Relaxed surfaces of BeTe (P63mc)

Miller indices refer to the conventional cell with roughly a = 4.0 Å, c = 6.6 Å. A slab's termination, or an adsorbate's site, needn't be the most stable one. Unless it was free, the lattice is the bulk crystal's, which may come from another functional.

A (11-20) slab (14 Be and 14 Te atoms), relaxed in r2SCAN+rVV10:
28
Lattice="6.5601 0 0 0 6.8788 0 0 0 26.1744" pbc="T T F"
Te 5.722 2.223 6.997
Te 2.442 4.656 6.997
Be 3.483 2.633 7.6
Be 0.203 4.246 7.6
Te 2.414 1.131 9.111
Be 6.515 1.183 9.055
Be 3.235 5.696 9.055
Te 5.694 5.748 9.111
Be 3.246 2.291 11.111
Te 5.697 2.29 11.093
Te 2.417 4.589 11.093
Be 6.526 4.588 11.111
Te 2.414 1.142 13.087
Be 6.525 1.152 13.087
Be 3.245 5.727 13.087
Te 5.694 5.736 13.087
Be 3.246 2.291 15.063
Te 5.697 2.29 15.081
Te 2.417 4.589 15.081
Be 6.526 4.588 15.063
Te 2.414 1.131 17.063
Be 6.515 1.183 17.119
Be 3.235 5.696 17.119
Te 5.694 5.748 17.063
Be 3.483 2.633 18.574
Be 0.203 4.246 18.574
Te 5.722 2.223 19.177
Te 2.442 4.656 19.177

A (10-10) slab (10 Be and 10 Te atoms), relaxed in r2SCAN+rVV10:
20
Lattice="3.9715 0 0 0 6.5601 0 0 0 29.164" pbc="T T F"
Te 1.986 2.496 6.989
Be 1.986 0.292 7.667
Be 0 3.176 8.215
Te 0 5.685 8.259
Te 0 2.426 10.561
Be 0 6.543 10.596
Be 1.986 3.239 11.71
Te 1.986 5.695 11.72
Te 1.986 2.417 14.008
Be 1.986 6.53 14.015
Be 0 3.25 15.149
Te 0 5.698 15.156
Te 0 2.414 17.444
Be 0 6.519 17.454
Be 1.986 3.263 18.568
Te 1.986 5.706 18.603
Te 1.986 2.405 20.905
Be 1.986 6.456 20.949
Be 0 3.572 21.497
Te 0 5.777 22.175

A (21-30) slab (16 Be and 16 Te atoms), relaxed in r2SCAN+rVV10:
32
Lattice="6.5601 0 0 0 10.5075 0 0 0 23.7931" pbc="T T F"
Te 2.439 8.303 6.999
Te 5.713 5.911 7.454
Be 0.213 7.998 7.673
Be 3.473 6.431 7.97
Te 2.458 1.55 8.277
Be 3.162 9.793 8.801
Te 5.657 9.759 8.838
Be 0.243 1.329 8.923
Te 2.405 5.226 9.727
Be 6.506 5.282 9.67
Be 3.217 2.932 10.109
Te 5.682 3.017 10.156
Te 2.396 9.006 11.016
Be 6.504 9.001 11.055
Be 3.232 6.75 11.458
Te 5.685 6.745 11.467
Te 2.405 2.262 12.326
Be 6.512 2.257 12.335
Be 3.224 0.006 12.738
Te 5.676 0 12.777
Te 2.402 5.989 13.637
Be 6.498 6.074 13.685
Be 3.226 3.725 14.123
Te 5.685 3.781 14.066
Be 3.523 7.677 14.87
Be 6.442 9.721 14.992
Te 2.377 9.755 14.955
Te 5.738 7.457 15.516
Be 0.193 2.576 15.823
Be 3.493 1.009 16.121
Te 2.433 3.096 16.339
Te 5.719 0.704 16.794
